Relaxed structures from a DFT study of Ta on Co's site at the basal ⟨a⟩ edge dislocation in Co (P63/mmc)

They can include metastable forms and reference structures, such as a clean host or a free molecule. Learned potentials proposed many of the starting structures, and made any amorphous part.

The defect in the dipole's cell (Co743Ta, net moment 1230 μB), relaxed in RPBE with the first 504 atoms held:
744
Lattice="39.1538 0 0 0.0682 24.4975 2.1788 0 0 8.7151" pbc="T T T"
Co 9.427 5.296 0.511
Co 12.111 5.293 0.528
Co 4.012 5.225 0.642
Co 6.728 5.303 0.561
Co 14.832 5.261 0.603
Co 19.924 0.987 0.742
Co 1.569 1.085 0.725
Co 17.309 1.12 0.718
Co 4.181 1.202 0.7
Co 14.694 1.227 0.691
Co 6.795 1.272 0.68
Co 9.428 1.291 0.673
Co 12.07 1.279 0.676
Co 25.227 4.828 0.71
Co 27.77 4.785 0.712
Co 30.311 4.782 0.713
Co 32.853 4.818 0.712
Co 22.678 4.904 0.705
Co 35.397 4.888 0.71
Co 20.113 5.01 0.694
Co 37.952 4.985 0.704
Co 1.378 5.101 0.686
Co 17.511 5.135 0.667
Co 27.724 0.73 0.791
Co 25.126 0.775 0.777
Co 22.529 0.862 0.76
Co 5.88 9.446 0.857
Co 10.704 9.447 0.927
Co 8.297 9.457 0.914
Co 13.114 9.45 0.887
Co 8.098 3.301 1.234
Co 10.758 3.294 1.22
Co 2.815 3.167 1.345
Co 16.056 3.208 1.316
Co 5.452 3.277 1.287
Co 13.414 3.287 1.257
Co 29.032 2.748 1.447
Co 23.881 2.838 1.432
Co 26.457 2.773 1.443
Co 31.605 2.765 1.446
Co 34.178 2.823 1.438
Co 21.295 2.939 1.408
Co 36.756 2.914 1.421
Co 0.197 3.033 1.391
Co 18.688 3.068 1.37
Co 26.546 6.84 1.409
Co 29.05 6.818 1.407
Co 31.555 6.834 1.409
Co 24.046 6.899 1.417
Co 34.058 6.886 1.416
Co 21.556 6.989 1.432
Co 36.555 6.968 1.428
Co 39.034 7.077 1.449
Co 24.162 10.996 1.392
Co 21.711 11.099 1.433
Co 21.816 15.221 1.413
Co 19.091 7.109 1.463
Co 2.326 7.209 1.496
Co 16.668 7.256 1.538
Co 19.27 11.233 1.478
Co 16.831 11.371 1.524
Co 19.377 15.364 1.459
Co 16.923 15.485 1.489
Co 7.018 15.61 1.521
Co 9.498 15.634 1.53
Co 11.977 15.621 1.527
Co 14.454 15.571 1.511
Co 4.726 7.351 1.606
Co 4.603 11.448 1.552
Co 7.053 11.51 1.598
Co 9.497 11.519 1.625
Co 11.937 11.513 1.614
Co 14.385 11.471 1.573
Co 7.105 7.394 1.748
Co 14.284 7.38 1.679
Co 9.499 7.357 1.81
Co 11.901 7.366 1.789
Co 8.084 5.301 2.708
Co 10.768 5.293 2.689
Co 13.466 5.29 2.739
Co 2.685 5.163 2.847
Co 16.184 5.202 2.819
Co 5.364 5.279 2.782
Co 24.104 8.946 2.848
Co 26.58 8.887 2.831
Co 24.179 13.047 2.793
Co 21.736 13.16 2.842
Co 21.909 17.282 2.842
Co 23.828 0.813 2.948
Co 21.228 0.921 2.93
Co 0.264 1.021 2.915
Co 2.875 1.147 2.892
Co 18.617 1.054 2.909
Co 5.487 1.244 2.867
Co 16.001 1.18 2.883
Co 8.109 1.286 2.854
Co 10.75 1.288 2.852
Co 13.384 1.26 2.861
Co 26.499 4.802 2.89
Co 29.041 4.779 2.891
Co 31.582 4.795 2.891
Co 34.124 4.849 2.89
Co 23.953 4.862 2.887
Co 36.673 4.933 2.886
Co 0.084 5.042 2.875
Co 21.398 4.954 2.88
Co 18.818 5.07 2.862
Co 21.639 9.041 2.872
Co 19.189 9.169 2.905
Co 2.234 9.27 2.934
Co 19.297 13.301 2.887
Co 16.854 13.429 2.932
Co 19.474 17.422 2.902
Co 17 17.535 2.927
Co 14.507 17.618 2.94
Co 6.996 17.656 2.944
Co 9.501 17.681 2.947
Co 12.005 17.668 2.946
Co 17.234 21.588 2.938
Co 4.356 21.657 2.92
Co 6.929 21.723 2.91
Co 12.077 21.736 2.91
Co 14.652 21.68 2.919
Co 9.502 21.751 2.907
Co 26.424 0.747 2.964
Co 16.754 9.315 2.956
Co 4.665 9.403 2.997
Co 14.325 9.43 3.032
Co 4.591 13.5 2.958
Co 14.402 13.522 2.971
Co 7.047 13.562 2.987
Co 9.499 13.581 2.998
Co 11.949 13.57 2.994
Co 22.46 21.324 3.022
Co 19.834 21.465 2.972
Co 9.501 9.449 3.107
Co 7.091 9.462 3.068
Co 11.908 9.45 3.091
Co 6.774 3.299 3.437
Co 9.428 3.297 3.399
Co 12.088 3.293 3.412
Co 1.503 3.099 3.549
Co 17.375 3.14 3.523
Co 4.133 3.23 3.496
Co 14.736 3.26 3.465
Co 25.169 2.801 3.617
Co 27.744 2.755 3.625
Co 30.319 2.752 3.626
Co 32.892 2.789 3.622
Co 22.59 2.884 3.6
Co 35.466 2.864 3.609
Co 19.995 3.001 3.57
Co 38.051 2.971 3.586
Co 27.798 6.824 3.586
Co 30.302 6.821 3.586
Co 22.799 6.94 3.602
Co 25.295 6.865 3.591
Co 32.807 6.855 3.591
Co 35.308 6.923 3.6
Co 20.319 7.046 3.622
Co 37.798 7.02 3.615
Co 1.109 7.141 3.646
Co 22.936 11.042 3.591
Co 25.389 10.961 3.555
Co 20.49 11.164 3.634
Co 23.031 15.149 3.56
Co 20.598 15.294 3.617
Co 15.861 19.616 3.647
Co 5.689 19.667 3.643
Co 8.231 19.712 3.642
Co 10.772 19.718 3.642
Co 13.314 19.685 3.644
Co 21.213 23.411 3.63
Co 18.601 23.545 3.607
Co 3.012 23.633 3.595
Co 5.606 23.722 3.579
Co 13.402 23.739 3.573
Co 15.998 23.662 3.589
Co 8.2 23.768 3.565
Co 10.802 23.773 3.561
Co 17.873 7.18 3.671
Co 3.531 7.281 3.721
Co 18.051 11.304 3.68
Co 3.38 11.396 3.708
Co 15.61 11.429 3.727
Co 18.152 15.428 3.654
Co 15.69 15.533 3.68
Co 5.779 15.585 3.692
Co 8.258 15.627 3.706
Co 10.738 15.632 3.709
Co 13.216 15.601 3.699
Co 23.664 19.266 3.73
Co 21.01 19.397 3.677
Co 18.421 19.517 3.656
Co 23.829 23.294 3.657
Co 15.473 7.331 3.782
Co 5.828 11.487 3.755
Co 8.277 11.519 3.794
Co 10.717 11.517 3.803
Co 13.16 11.499 3.775
Co 5.916 7.396 3.861
Co 13.095 7.382 3.925
Co 8.299 7.373 3.97
Co 10.701 7.354 3.988
Co 6.728 5.302 4.919
Co 9.427 5.296 4.868
Co 12.111 5.294 4.886
Co 14.694 1.227 5.049
Co 6.795 1.272 5.037
Co 9.428 1.291 5.031
Co 12.07 1.279 5.034
Co 1.378 5.101 5.043
Co 17.511 5.135 5.024
Co 4.011 5.226 4.999
Co 14.831 5.261 4.96
Co 25.342 8.911 5.017
Co 27.82 8.871 5.004
Co 22.87 8.989 5.038
Co 22.956 13.097 4.997
Co 20.517 13.23 5.044
Co 23.109 17.205 4.966
Co 27.724 0.73 5.149
Co 25.126 0.775 5.135
Co 22.529 0.862 5.118
Co 19.924 0.987 5.099
Co 1.569 1.085 5.083
Co 17.309 1.12 5.075
Co 4.181 1.202 5.058
Co 25.227 4.828 5.067
Co 27.77 4.785 5.07
Co 30.311 4.782 5.07
Co 32.853 4.818 5.07
Co 22.678 4.904 5.063
Co 35.397 4.888 5.068
Co 20.113 5.01 5.052
Co 37.952 4.985 5.061
Co 20.412 9.102 5.065
Co 1.014 9.201 5.09
Co 17.97 9.241 5.106
Co 3.45 9.34 5.14
Co 18.077 13.368 5.088
Co 15.628 13.481 5.131
Co 20.697 17.355 5.057
Co 18.241 17.482 5.096
Co 5.744 17.63 5.119
Co 13.257 17.647 5.123
Co 15.755 17.58 5.113
Co 8.248 17.673 5.125
Co 10.753 17.679 5.126
Co 18.531 21.53 5.132
Co 15.941 21.639 5.106
Co 5.642 21.695 5.093
Co 8.215 21.742 5.087
Co 10.789 21.749 5.087
Co 13.364 21.713 5.092
Co 5.88 9.446 5.214
Co 15.539 9.382 5.171
Co 13.114 9.45 5.245
Co 5.819 13.536 5.153
Co 8.274 13.576 5.174
Co 10.724 13.579 5.176
Co 13.175 13.552 5.164
Co 23.78 21.263 5.231
Co 21.144 21.395 5.174
Co 10.704 9.447 5.285
Co 8.297 9.457 5.272
Co 5.452 3.278 5.645
Co 8.099 3.301 5.591
Co 10.759 3.294 5.577
Co 13.414 3.287 5.615
Co 0.197 3.033 5.748
Co 18.688 3.068 5.727
Co 2.815 3.167 5.703
Co 16.056 3.208 5.674
Co 24.162 10.996 5.749
Co 6.902 23.75 5.75
Co 9.5 23.775 5.739
Co 12.103 23.761 5.744
Co 29.031 2.748 5.805
Co 23.881 2.838 5.789
Co 26.457 2.773 5.801
Co 31.605 2.765 5.803
Co 34.178 2.823 5.795
Co 21.295 2.939 5.766
Co 36.756 2.914 5.778
Co 26.546 6.84 5.767
Co 29.05 6.818 5.765
Co 31.555 6.834 5.767
Co 24.046 6.899 5.774
Co 34.058 6.886 5.774
Co 21.556 6.989 5.789
Co 36.555 6.968 5.786
Co 19.091 7.109 5.82
Co 39.034 7.077 5.806
Co 21.711 11.099 5.791
Co 19.27 11.233 5.835
Co 21.816 15.221 5.771
Co 19.377 15.364 5.816
Co 16.923 15.485 5.847
Co 19.71 19.459 5.843
Co 17.138 19.57 5.829
Co 6.96 19.694 5.821
Co 9.501 19.72 5.82
Co 12.043 19.706 5.822
Co 14.587 19.655 5.824
Co 22.522 23.348 5.822
Co 25.137 23.254 5.847
Co 19.906 23.478 5.797
Co 17.298 23.608 5.777
Co 4.309 23.683 5.766
Co 14.7 23.706 5.76
Co 2.326 7.209 5.854
Co 16.668 7.256 5.895
Co 4.603 11.448 5.91
Co 16.831 11.371 5.882
Co 14.385 11.471 5.93
Co 7.018 15.61 5.879
Co 9.498 15.634 5.888
Co 11.977 15.621 5.884
Co 14.454 15.571 5.869
Co 22.325 19.331 5.877
Co 4.726 7.352 5.964
Co 14.284 7.38 6.036
Co 7.053 11.51 5.956
Co 9.497 11.519 5.982
Co 11.937 11.513 5.972
Co 7.105 7.393 6.106
Co 11.901 7.366 6.147
Co 9.498 7.357 6.167
Co 10.768 5.293 7.047
Co 5.364 5.28 7.14
Co 8.084 5.301 7.065
Co 13.467 5.29 7.097
Co 2.875 1.147 7.249
Co 5.487 1.244 7.225
Co 16.001 1.18 7.24
Co 8.109 1.286 7.211
Co 10.75 1.288 7.21
Co 13.385 1.26 7.218
Co 26.499 4.802 7.247
Co 29.041 4.779 7.249
Co 31.582 4.795 7.249
Co 34.124 4.849 7.248
Co 23.953 4.862 7.244
Co 36.673 4.933 7.244
Co 0.084 5.042 7.233
Co 21.398 4.954 7.237
Co 18.818 5.07 7.22
Co 2.685 5.163 7.205
Co 16.184 5.202 7.176
Co 24.104 8.946 7.205
Co 26.58 8.887 7.188
Co 21.639 9.041 7.229
Co 24.179 13.047 7.151
Co 21.736 13.16 7.199
Co 19.297 13.3 7.245
Co 21.909 17.282 7.2
Co 26.424 0.747 7.322
Co 23.828 0.813 7.305
Co 21.228 0.921 7.288
Co 0.264 1.021 7.273
Co 18.617 1.054 7.266
Co 19.189 9.169 7.262
Co 2.234 9.27 7.291
Co 16.754 9.314 7.314
Co 16.854 13.429 7.289
Co 4.591 13.5 7.315
Co 14.402 13.522 7.328
Co 7.047 13.562 7.345
Co 19.474 17.422 7.259
Co 17.001 17.535 7.285
Co 14.507 17.618 7.297
Co 6.996 17.656 7.302
Co 9.501 17.681 7.305
Co 12.005 17.668 7.304
Co 19.834 21.465 7.33
Co 17.234 21.588 7.296
Co 4.356 21.658 7.278
Co 6.929 21.723 7.268
Co 12.077 21.736 7.267
Co 14.652 21.68 7.276
Co 9.502 21.751 7.265
Co 4.665 9.403 7.354
Co 14.325 9.43 7.389
Co 7.091 9.461 7.426
Co 11.908 9.45 7.449
Co 9.499 13.581 7.356
Co 11.949 13.57 7.351
Co 22.461 21.324 7.38
Co 9.501 9.449 7.464
Co 6.773 3.299 7.794
Co 9.428 3.296 7.756
Co 12.088 3.293 7.769
Co 14.736 3.26 7.823
Co 19.995 3.001 7.927
Co 38.051 2.971 7.944
Co 1.503 3.099 7.906
Co 17.375 3.14 7.881
Co 4.133 3.23 7.853
Co 27.798 6.824 7.944
Co 30.302 6.821 7.944
Co 25.295 6.865 7.948
Co 32.807 6.855 7.948
Co 22.936 11.042 7.948
Co 25.389 10.961 7.912
Co 23.031 15.149 7.917
Co 5.605 23.722 7.937
Co 13.402 23.739 7.93
Co 15.998 23.662 7.947
Co 8.2 23.768 7.922
Co 10.802 23.773 7.919
Co 25.169 2.801 7.975
Co 27.744 2.755 7.982
Co 30.319 2.752 7.983
Co 32.892 2.789 7.979
Co 22.59 2.884 7.958
Co 35.466 2.864 7.967
Co 22.799 6.94 7.959
Co 35.308 6.923 7.958
Co 20.319 7.046 7.98
Co 37.798 7.02 7.973
Co 1.109 7.141 8.003
Co 17.873 7.18 8.028
Co 20.49 11.164 7.992
Co 18.051 11.304 8.037
Co 20.598 15.294 7.975
Co 18.152 15.428 8.011
Co 15.69 15.532 8.037
Co 5.779 15.585 8.049
Co 21.01 19.397 8.035
Co 18.421 19.517 8.013
Co 15.861 19.616 8.005
Co 5.689 19.667 8
Co 8.231 19.712 7.999
Co 10.772 19.718 8
Co 13.314 19.685 8.001
Co 23.829 23.294 8.014
Co 21.214 23.411 7.987
Co 18.601 23.545 7.965
Co 3.012 23.633 7.953
Co 3.531 7.281 8.078
Co 15.473 7.33 8.139
Co 3.38 11.396 8.066
Co 15.61 11.429 8.085
Co 5.828 11.487 8.112
Co 13.16 11.5 8.132
Co 8.258 15.627 8.063
Co 10.738 15.632 8.067
Co 13.216 15.601 8.056
Co 23.664 19.265 8.088
Co 5.916 7.397 8.218
Co 8.276 11.519 8.152
Co 10.717 11.517 8.16
Co 8.298 7.372 8.327
Co 10.701 7.354 8.346
Co 13.095 7.382 8.282
Co 23.109 17.205 9.323
Co 25.342 8.911 9.374
Co 27.82 8.871 9.362
Co 22.87 8.989 9.395
Co 20.412 9.102 9.423
Co 1.014 9.201 9.448
Co 22.956 13.097 9.354
Co 20.517 13.23 9.401
Co 18.077 13.368 9.446
Co 20.697 17.355 9.415
Co 5.642 21.695 9.45
Co 8.215 21.742 9.444
Co 10.789 21.749 9.444
Co 13.364 21.713 9.449
Co 17.97 9.241 9.464
Co 3.45 9.34 9.498
Co 15.539 9.382 9.529
Co 5.819 13.536 9.511
Co 15.628 13.481 9.489
Co 8.274 13.576 9.531
Co 10.724 13.579 9.534
Co 13.175 13.551 9.521
Co 18.241 17.482 9.453
Co 5.744 17.63 9.477
Co 13.257 17.647 9.48
Co 15.755 17.58 9.471
Co 8.248 17.673 9.482
Co 10.753 17.679 9.484
Co 21.144 21.395 9.532
Co 18.531 21.53 9.49
Co 15.941 21.639 9.463
Co 23.78 21.263 9.588
Co 17.298 23.608 10.134
Co 4.309 23.683 10.124
Co 6.902 23.75 10.108
Co 14.7 23.706 10.117
Co 9.5 23.776 10.097
Co 12.103 23.761 10.102
Co 22.325 19.33 10.234
Co 19.71 19.459 10.2
Co 17.138 19.57 10.187
Co 6.96 19.694 10.178
Co 9.501 19.72 10.178
Co 12.043 19.706 10.179
Co 14.587 19.655 10.181
Co 22.522 23.348 10.18
Co 25.137 23.254 10.204
Co 19.906 23.478 10.154
Co 38.118 0.96 0.745
Co 30.325 0.731 0.793
Co 32.923 0.764 0.779
Co 35.518 0.845 0.763
Co 24.245 15.088 1.342
Co 26.615 10.936 1.365
Co 29.065 10.918 1.356
Co 31.516 10.923 1.361
Co 33.972 10.976 1.385
Co 36.427 11.067 1.424
Co 36.324 15.201 1.413
Co 38.872 11.198 1.464
Co 2.16 11.332 1.507
Co 38.776 15.327 1.451
Co 2.076 15.453 1.481
Co 4.543 15.549 1.504
Co 29.027 17.146 2.544
Co 26.655 17.124 2.583
Co 31.381 17.106 2.582
Co 26.626 12.989 2.748
Co 29.064 12.977 2.729
Co 31.504 12.972 2.742
Co 24.288 17.136 2.714
Ta 33.858 17.175 2.696
Co 29.058 8.864 2.823
Co 31.538 8.878 2.83
Co 34.017 8.928 2.845
Co 33.964 13.033 2.786
Co 36.418 13.119 2.829
Co 36.329 17.248 2.843
Co 36.817 0.9 2.935
Co 36.489 9.015 2.866
Co 38.946 9.133 2.893
Co 38.855 13.26 2.875
Co 2.142 13.394 2.917
Co 38.722 17.39 2.895
Co 2.018 17.506 2.921
Co 4.5 17.596 2.935
Co 1.778 21.559 2.94
Co 29.024 0.725 2.972
Co 31.624 0.743 2.965
Co 34.22 0.799 2.951
Co 35.725 21.328 3.01
Co 38.338 21.44 2.972
Co 25.1 21.222 3.081
Co 27.751 21.205 3.126
Co 30.416 21.198 3.128
Co 33.064 21.229 3.085
Co 27.863 15.047 3.437
Co 30.268 15.039 3.433
Co 27.84 10.921 3.538
Co 30.289 10.916 3.537
Co 32.743 10.948 3.549
Co 32.673 14.992 3.495
Co 25.455 15.052 3.485
Co 35.201 11.017 3.582
Co 37.653 11.129 3.624
Co 35.15 15.08 3.569
Co 37.573 15.254 3.609
Co 0.857 15.392 3.648
Co 3.147 19.591 3.647
Co 36.963 23.393 3.637
Co 0.414 23.514 3.615
Co 0.941 11.263 3.665
Co 3.311 15.505 3.673
Co 37.166 19.381 3.678
Co 0.594 19.49 3.657
Co 26.447 23.227 3.675
Co 29.085 23.208 3.681
Co 31.721 23.225 3.676
Co 34.349 23.285 3.658
Co 26.391 19.205 3.812
Co 29.082 19.204 3.841
Co 31.802 19.178 3.798
Co 34.543 19.348 3.762
Co 27.858 17.138 4.735
Co 30.253 17.13 4.735
Co 25.48 17.111 4.817
Co 25.403 13.01 4.948
Co 27.848 12.981 4.914
Co 30.287 12.974 4.911
Co 32.623 17.067 4.882
Co 30.297 8.865 5.004
Co 32.778 8.899 5.015
Co 35.255 8.967 5.034
Co 32.736 12.984 4.951
Co 35.188 13.058 4.996
Co 37.631 13.193 5.032
Co 35.073 17.199 4.998
Co 37.484 17.325 5.042
Co 30.324 0.727 5.148
Co 32.923 0.766 5.137
Co 35.517 0.843 5.122
Co 38.117 0.957 5.104
Co 37.72 9.069 5.057
Co 0.918 13.33 5.077
Co 3.365 13.451 5.117
Co 0.777 17.451 5.092
Co 3.253 17.555 5.109
Co 0.48 21.5 5.135
Co 3.068 21.612 5.108
Co 37.024 21.375 5.173
Co 26.422 21.207 5.287
Co 29.08 21.202 5.307
Co 31.742 21.193 5.284
Co 34.383 21.275 5.253
Co 26.662 15.045 5.635
Co 29.068 15.047 5.608
Co 31.472 15.023 5.639
Co 26.614 10.936 5.723
Co 29.063 10.916 5.715
Co 31.514 10.924 5.72
Co 33.973 10.97 5.742
Co 24.243 15.087 5.7
Co 33.91 15.071 5.674
Co 36.43 11.065 5.781
Co 38.875 11.196 5.824
Co 36.346 15.193 5.754
Co 38.781 15.328 5.81
Co 2.079 15.452 5.84
Co 38.453 19.431 5.846
Co 1.87 19.542 5.83
Co 4.418 19.633 5.823
Co 33.029 23.247 5.846
Co 35.656 23.333 5.826
Co 38.266 23.449 5.805
Co 1.715 23.575 5.783
Co 2.161 11.332 5.865
Co 4.543 15.549 5.862
Co 25.024 19.218 5.95
Co 33.148 19.202 5.94
Co 35.848 19.322 5.888
Co 27.765 23.214 5.858
Co 30.406 23.21 5.855
Co 27.737 19.206 6.012
Co 30.422 19.199 6.002
Co 26.669 17.124 6.939
Co 29.062 17.143 6.903
Co 31.453 17.113 6.961
Co 26.628 12.99 7.106
Co 29.069 12.979 7.088
Co 31.508 12.974 7.106
Co 33.96 13.024 7.146
Co 24.295 17.137 7.071
Co 33.857 17.109 7.056
Co 29.058 8.864 7.181
Co 31.538 8.878 7.187
Co 34.017 8.926 7.203
Co 36.489 9.015 7.224
Co 36.413 13.123 7.187
Co 38.851 13.265 7.235
Co 36.273 17.251 7.161
Co 29.023 0.728 7.329
Co 31.623 0.742 7.322
Co 34.22 0.8 7.307
Co 36.818 0.9 7.291
Co 38.946 9.133 7.251
Co 2.14 13.395 7.275
Co 38.697 17.39 7.25
Co 2.01 17.506 7.279
Co 4.498 17.596 7.293
Co 38.329 21.432 7.333
Co 1.775 21.558 7.299
Co 25.099 21.223 7.438
Co 33.058 21.21 7.443
Co 35.708 21.306 7.386
Co 27.748 21.207 7.482
Co 30.4 21.208 7.473
Co 27.868 15.049 7.793
Co 30.275 15.042 7.8
Co 32.69 15.041 7.825
Co 25.457 15.053 7.843
Co 27.84 10.923 7.896
Co 30.289 10.919 7.896
Co 32.745 10.943 7.905
Co 35.2 11.017 7.937
Co 35.126 15.109 7.884
Co 37.652 11.131 7.982
Co 0.94 11.265 8.022
Co 37.555 15.26 7.969
Co 0.849 15.394 8.004
Co 3.308 15.505 8.03
Co 37.144 19.365 8.044
Co 0.586 19.486 8.014
Co 3.145 19.591 8.005
Co 26.447 23.229 8.032
Co 29.083 23.212 8.039
Co 31.721 23.225 8.03
Co 34.341 23.279 8.012
Co 36.958 23.385 7.994
Co 0.412 23.511 7.972
Co 34.487 19.248 8.078
Co 26.383 19.206 8.165
Co 29.068 19.208 8.197
Co 31.734 19.214 8.154
Co 27.86 17.141 9.086
Co 30.259 17.139 9.095
Co 32.642 17.128 9.116
Co 25.481 17.111 9.173
Co 35.087 17.163 9.234
Co 25.404 13.011 9.306
Co 27.849 12.983 9.27
Co 30.288 12.983 9.273
Co 32.729 12.984 9.299
Co 35.195 13.058 9.341
Co 30.297 8.865 9.362
Co 32.778 8.898 9.373
Co 35.254 8.968 9.391
Co 37.72 9.07 9.415
Co 37.63 13.202 9.392
Co 0.918 13.331 9.433
Co 37.482 17.322 9.403
Co 0.775 17.45 9.444
Co 3.365 13.452 9.474
Co 3.252 17.554 9.465
Co 37.021 21.361 9.535
Co 0.478 21.497 9.492
Co 3.067 21.612 9.465
Co 26.421 21.208 9.643
Co 31.711 21.234 9.635
Co 34.397 21.263 9.582
Co 29.074 21.208 9.667
Co 26.669 15.045 9.991
Co 33.908 15.021 10.008
Co 29.078 15.05 9.967
Co 31.505 15.056 9.99
Co 1.713 23.575 10.14
Co 35.804 19.288 10.246
Co 38.447 19.428 10.203
Co 1.867 19.541 10.186
Co 4.418 19.633 10.18
Co 27.761 23.216 10.216
Co 30.397 23.221 10.221
Co 33.037 23.248 10.203
Co 35.654 23.337 10.18
Co 38.261 23.447 10.16
Co 25.026 19.217 10.31
Co 33.078 19.309 10.254
Co 27.727 19.208 10.369
Co 30.409 19.212 10.369
